Relaxed structures: Pnma NiGe(001) on Pmc21 AlGaN2(100) [wurtzite (11-20)]

3 cells of NiGe(001) on 2 of AlGaN2(100), with [100] along [010]; the film is strained by +2.3% and −1.0% in the plane and −0.7% along its normal. The learned potential PET-MAD placed the film on the substrate, for up to three pairs of terminations. DFT then relaxed up to 6 Å on each side of the interface, with the rest of the substrate held and the rest of the film rigid, and the same atoms of each slab alone.

The interface (24 Al, 24 Ga, 24 Ge, 48 N and 24 Ni atoms), relaxed in r2SCAN+rVV10:
144
Lattice="0 5.4351 0 -10.1755 0 0 0 0 43.2" pbc="T T F"
N -6.941 1.844 7.074
N -1.853 1.844 7.074
N -9.486 3.591 7.074
N -4.398 3.591 7.074
Al -5.182 1.993 7.286
Al -0.094 1.993 7.286
Al -7.726 3.441 7.289
Al -2.639 3.441 7.289
N -9.578 0.937 8.642
Ga -7.622 0.9 8.591
N -4.49 0.937 8.642
Ga -2.534 0.9 8.591
Ga -10.166 4.534 8.592
N -7.035 4.497 8.644
Ga -5.078 4.534 8.592
N -1.947 4.497 8.644
Al -10.173 1.819 10.233
N -6.981 1.841 10.208
Al -5.085 1.819 10.233
N -1.893 1.841 10.208
N -9.526 3.593 10.208
Al -7.63 3.615 10.234
N -4.438 3.593 10.208
Al -2.542 3.615 10.234
N -9.587 0.94 11.786
Ga -7.629 0.913 11.782
N -4.5 0.94 11.786
Ga -2.541 0.913 11.782
Ga -10.172 4.521 11.782
N -7.043 4.494 11.786
Ga -5.084 4.521 11.782
N -1.956 4.494 11.786
Al -5.088 1.816 13.351
Al 0 1.816 13.351
N -6.976 1.854 13.351
N -1.889 1.854 13.351
N -9.52 3.581 13.351
Al -7.632 3.619 13.351
N -4.433 3.581 13.351
Al -2.544 3.619 13.351
N -9.595 0.944 14.922
Ga -7.634 0.915 14.922
N -4.507 0.944 14.922
Ga -2.546 0.915 14.922
N -7.051 4.491 14.922
Ga -5.09 4.52 14.922
N -1.963 4.491 14.922
Ga -0.002 4.52 14.922
Al -5.088 1.816 16.493
Al 0 1.816 16.493
N -6.976 1.854 16.493
N -1.889 1.854 16.493
N -9.52 3.581 16.493
Al -7.632 3.619 16.493
N -4.433 3.581 16.493
Al -2.544 3.619 16.493
N -9.595 0.944 18.063
Ga -7.634 0.915 18.063
N -4.507 0.944 18.063
Ga -2.546 0.915 18.063
N -7.051 4.491 18.063
Ga -5.09 4.52 18.063
N -1.963 4.491 18.063
Ga -0.002 4.52 18.063
N -6.984 1.85 19.636
Al -5.092 1.817 19.618
Al -0.001 1.827 19.624
N -1.889 1.851 19.631
N -9.524 3.595 19.639
Al -7.63 3.621 19.636
N -4.44 3.583 19.637
Al -2.55 3.616 19.64
Ga -7.64 0.905 21.201
N -4.497 0.93 21.166
Ga -2.545 0.906 21.191
N -9.596 0.962 21.198
N -7.044 4.49 21.208
Ga -5.083 4.515 21.221
N -1.971 4.482 21.221
Ga -0.02 4.546 21.192
Al -5.091 1.813 22.698
Al -0.015 1.871 22.74
N -1.896 1.835 22.77
N -6.969 1.856 22.762
N -9.52 3.625 22.764
Al -7.637 3.61 22.78
N -4.421 3.57 22.793
Al -2.526 3.606 22.836
N -4.586 0.852 24.228
Ga -2.599 0.837 24.303
Ga -7.541 0.861 24.331
N -9.499 1.048 24.276
N -7.097 4.456 24.334
N -1.837 4.525 24.337
Ga -10.115 4.639 24.298
Ga -5.15 4.397 24.432
Ge -5.345 1.887 25.701
Ge -9.478 2.116 25.895
Ge -2.522 2.228 26.241
Ni -7.784 3.959 26.2
Ni -0.895 3.924 26.398
Ni -4.265 3.749 26.623
Ni -7.413 1.272 26.83
Ni -0.829 1.179 27.42
Ni -4.24 1.09 27.548
Ge -6.018 4.962 27.625
Ge -9.255 5.092 27.586
Ge -2.535 4.951 27.757
Ge -7.621 2.94 28.492
Ge -0.807 2.986 28.767
Ge -4.242 2.936 28.885
Ni -9.24 1.277 29.336
Ni -6.025 1.257 29.333
Ni -2.509 1.254 29.418
Ni -9.232 4.005 29.937
Ni -6.028 3.996 29.978
Ni -2.499 4.038 30.051
Ge -4.28 0.21 30.589
Ge -0.77 0.222 30.62
Ge -7.63 0.232 30.666
Ge -9.31 2.307 31.591
Ge -5.918 2.307 31.591
Ge -2.526 2.307 31.591
Ni -7.614 3.958 32.224
Ni -4.222 3.958 32.224
Ni -0.83 3.958 32.224
Ni -7.615 1.258 32.881
Ni -4.223 1.258 32.881
Ni -0.832 1.258 32.881
Ge -9.312 5.06 33.462
Ge -5.92 5.06 33.462
Ge -2.529 5.06 33.462
Ge -7.613 2.94 34.516
Ge -4.221 2.94 34.516
Ge -0.829 2.94 34.516
Ni -9.303 1.313 35.033
Ni -5.912 1.313 35.033
Ni -2.52 1.313 35.033
Ni -9.308 4.087 35.625
Ni -5.916 4.087 35.625
Ni -2.525 4.087 35.625
Ge -7.611 0.189 36.166
Ge -4.219 0.189 36.166
Ge -0.827 0.189 36.166

The strained slab of Pnma NiGe(001) alone (24 Ge and 24 Ni atoms), relaxed in r2SCAN+rVV10:
48
Lattice="0 5.4351 0 -10.1755 0 0 0 0 24" pbc="T T F"
Ge -9.305 2.296 6.833
Ge -5.913 2.296 6.833
Ge -2.521 2.296 6.833
Ni -7.609 3.841 7.492
Ni -4.217 3.841 7.492
Ni -0.825 3.841 7.492
Ni -7.609 1.259 8.076
Ni -4.217 1.259 8.076
Ni -0.825 1.259 8.076
Ge -9.305 5.054 8.553
Ge -5.913 5.054 8.553
Ge -2.521 5.054 8.553
Ge -7.609 2.934 9.666
Ge -4.217 2.934 9.666
Ge -0.825 2.934 9.666
Ni -9.305 1.279 10.236
Ni -5.913 1.279 10.236
Ni -2.521 1.279 10.236
Ni -9.305 4.029 10.916
Ni -5.913 4.029 10.916
Ni -2.521 4.029 10.916
Ge -7.609 0.233 11.521
Ge -4.217 0.233 11.521
Ge -0.825 0.233 11.521
Ge -9.305 2.315 12.489
Ge -5.913 2.315 12.489
Ge -2.521 2.315 12.489
Ni -7.609 3.967 13.121
Ni -4.217 3.967 13.121
Ni -0.825 3.967 13.121
Ni -7.61 1.266 13.778
Ni -4.218 1.266 13.778
Ni -0.826 1.266 13.778
Ge -9.307 5.069 14.359
Ge -5.915 5.069 14.359
Ge -2.523 5.069 14.359
Ge -7.608 2.949 15.413
Ge -4.216 2.949 15.413
Ge -0.824 2.949 15.413
Ni -9.298 1.322 15.93
Ni -5.906 1.322 15.93
Ni -2.514 1.322 15.93
Ni -9.303 4.095 16.522
Ni -5.911 4.095 16.522
Ni -2.519 4.095 16.522
Ge -7.605 0.197 17.064
Ge -4.213 0.197 17.064
Ge -0.822 0.197 17.064

The interface (24 Al, 24 Ga, 24 Ge, 48 N and 24 Ni atoms), relaxed in r2SCAN+rVV10:
144
Lattice="0 5.4351 0 -10.1755 0 0 0 0 43.2" pbc="T T F"
N -9.56 0.947 7.096
N -4.472 0.947 7.096
N -7.017 4.485 7.096
N -1.93 4.485 7.096
Ga -7.752 0.736 7.276
Ga -2.664 0.736 7.276
Ga -5.208 4.695 7.275
Ga -0.12 4.695 7.275
Al -10.172 1.836 8.603
N -6.972 1.845 8.628
Al -5.084 1.836 8.603
N -1.884 1.845 8.628
N -9.519 3.588 8.629
Al -7.631 3.597 8.602
N -4.431 3.588 8.629
Al -2.543 3.597 8.602
Ga -7.635 0.906 10.229
Ga -2.547 0.906 10.229
N -9.597 0.953 10.205
N -4.509 0.953 10.205
N -7.054 4.481 10.204
Ga -5.092 4.528 10.229
N -1.966 4.481 10.204
Ga -0.004 4.528 10.229
N -6.981 1.85 11.778
Al -5.09 1.818 11.78
N -1.894 1.85 11.778
Al -0.002 1.818 11.78
N -9.526 3.585 11.779
Al -7.634 3.617 11.78
N -4.438 3.585 11.779
Al -2.546 3.617 11.78
N -9.595 0.944 13.348
Ga -7.634 0.915 13.348
N -4.507 0.944 13.348
Ga -2.546 0.915 13.348
N -7.051 4.491 13.348
Ga -5.09 4.52 13.348
N -1.963 4.491 13.348
Ga -0.002 4.52 13.348
Al -5.088 1.816 14.918
Al 0 1.816 14.918
N -6.976 1.854 14.918
N -1.889 1.854 14.918
N -9.52 3.581 14.918
Al -7.632 3.619 14.918
N -4.433 3.581 14.918
Al -2.544 3.619 14.918
N -9.595 0.944 16.489
Ga -7.634 0.915 16.489
N -4.507 0.944 16.489
Ga -2.546 0.915 16.489
N -7.051 4.491 16.489
Ga -5.09 4.52 16.489
N -1.963 4.491 16.489
Ga -0.002 4.52 16.489
Al -5.088 1.816 18.06
Al 0 1.816 18.06
N -6.976 1.854 18.06
N -1.889 1.854 18.06
N -9.52 3.581 18.06
Al -7.632 3.619 18.06
N -4.433 3.581 18.06
Al -2.544 3.619 18.06
Ga -7.63 0.918 19.634
N -4.503 0.939 19.629
Ga -2.546 0.916 19.644
N -9.591 0.953 19.631
N -7.051 4.495 19.628
Ga -5.093 4.522 19.615
N -1.954 4.496 19.622
Ga 0 4.532 19.621
N -6.97 1.85 21.2
Al -5.076 1.813 21.207
N -1.898 1.841 21.226
Al -0.009 1.843 21.191
N -9.527 3.611 21.199
Al -7.633 3.615 21.197
N -4.423 3.578 21.164
Al -2.537 3.614 21.183
Ga -5.086 4.524 22.702
Ga -0.022 4.589 22.745
Ga -7.629 0.903 22.779
N -4.493 0.938 22.785
N -9.575 0.99 22.755
N -7.029 4.494 22.755
N -1.969 4.487 22.758
Ga -2.523 0.91 22.867
N -7.043 1.812 24.344
Al -10.106 1.968 24.27
N -4.526 3.527 24.266
Al -2.614 3.53 24.27
Al -7.566 3.571 24.312
N -9.443 3.729 24.297
Al -5.174 1.738 24.383
N -1.761 1.895 24.365
Ge -5.33 4.637 25.705
Ge -9.437 4.87 25.895
Ni -7.727 1.274 26.202
Ge -2.517 4.995 26.203
Ni -0.871 1.229 26.386
Ni -4.255 1.052 26.619
Ni -7.394 4.017 26.837
Ni -0.824 3.924 27.383
Ni -4.2 3.832 27.542
Ge -5.984 2.28 27.621
Ge -9.232 2.41 27.562
Ge -2.514 2.244 27.748
Ge -7.595 0.252 28.493
Ge -0.786 0.286 28.748
Ge -4.216 0.238 28.881
Ni -9.223 4.017 29.321
Ni -5.998 3.998 29.329
Ni -2.479 3.99 29.408
Ni -9.215 1.309 29.925
Ni -6 1.302 29.974
Ni -2.472 1.34 30.043
Ge -4.253 2.95 30.581
Ge -0.745 2.96 30.612
Ge -7.61 2.971 30.653
Ge -9.286 5.045 31.582
Ge -5.894 5.045 31.582
Ge -2.503 5.045 31.582
Ni -7.59 1.262 32.215
Ni -4.199 1.262 32.215
Ni -0.807 1.262 32.215
Ni -7.592 3.996 32.872
Ni -4.2 3.996 32.872
Ni -0.808 3.996 32.872
Ge -9.289 2.364 33.453
Ge -5.897 2.364 33.453
Ge -2.505 2.364 33.453
Ge -7.59 0.244 34.507
Ge -4.198 0.244 34.507
Ge -0.806 0.244 34.507
Ni -9.28 4.052 35.024
Ni -5.888 4.052 35.024
Ni -2.496 4.052 35.024
Ni -9.285 1.39 35.616
Ni -5.893 1.39 35.616
Ni -2.501 1.39 35.616
Ge -7.587 2.927 36.157
Ge -4.195 2.927 36.157
Ge -0.803 2.927 36.157
